Relaxed crystal structures

YSc2Te (Cmcm), relaxed in r2SCAN+rVV10:
{"group": "Cmcm", "cell": {"a": 3.897, "b": 11.48, "c": 9.067}, "sites": [["Y", "4c", 0, 0.0524, 0.25], ["Sc", "8f", 0, 0.3621, 0.0386], ["Te", "4c", 0, 0.7668, 0.25]]}

Sc7Ni2Te2 (Imm2), relaxed in r2SCAN+rVV10:
{"group": "Imm2", "cell": {"a": 3.659, "b": 14.303, "c": 8.956}, "sites": [["Sc", "2a", 0, 0, 0], ["Sc", "4d", 0, 0.1345, 0.416], ["Sc", "4d", 0, 0.3133, 0.6228], ["Sc", "4d", 0, 0.354, 0.2722], ["Ni", "4d", 0, 0.2355, 0.9346], ["Te", "2a", 0, 0, 0.6628], ["Te", "2b", 0, 0.5, 0.7628]]}

Sc4Bi3Te (Pmm2), relaxed in r2SCAN+rVV10:
{"group": "Pmm2", "cell": {"a": 4.229, "b": 6.936, "c": 7.319}, "sites": [["Sc", "2g", 0, 0.2509, 0], ["Sc", "2h", 0.5, 0.2513, 0.5015], ["Te", "1a", 0, 0, 0.3342], ["Bi", "1c", 0.5, 0, 0.8342], ["Bi", "1b", 0, 0.5, 0.6667], ["Bi", "1d", 0.5, 0.5, 0.1678]]}

Sc6BeTe2 (P-62m), relaxed in r2SCAN+rVV10:
{"group": "P-62m", "cell": {"a": 7.672, "c": 3.808}, "sites": [["Sc", "3f", 0.3928, 0, 0], ["Sc", "3g", 0.7633, 0, 0.5], ["Be", "1a", 0, 0, 0], ["Te", "2d", "1/3", "2/3", 0.5]]}

Sc7As2Te2 (Imm2), relaxed in r2SCAN+rVV10:
{"group": "Imm2", "cell": {"a": 3.858, "b": 14.308, "c": 8.717}, "sites": [["Sc", "2a", 0, 0, 0], ["Sc", "4d", 0, 0.126, 0.4085], ["Sc", "4d", 0, 0.3184, 0.6157], ["Sc", "4d", 0, 0.3437, 0.2382], ["As", "4d", 0, 0.2425, 0.9216], ["Te", "2a", 0, 0, 0.6686], ["Te", "2b", 0, 0.5, 0.7599]]}
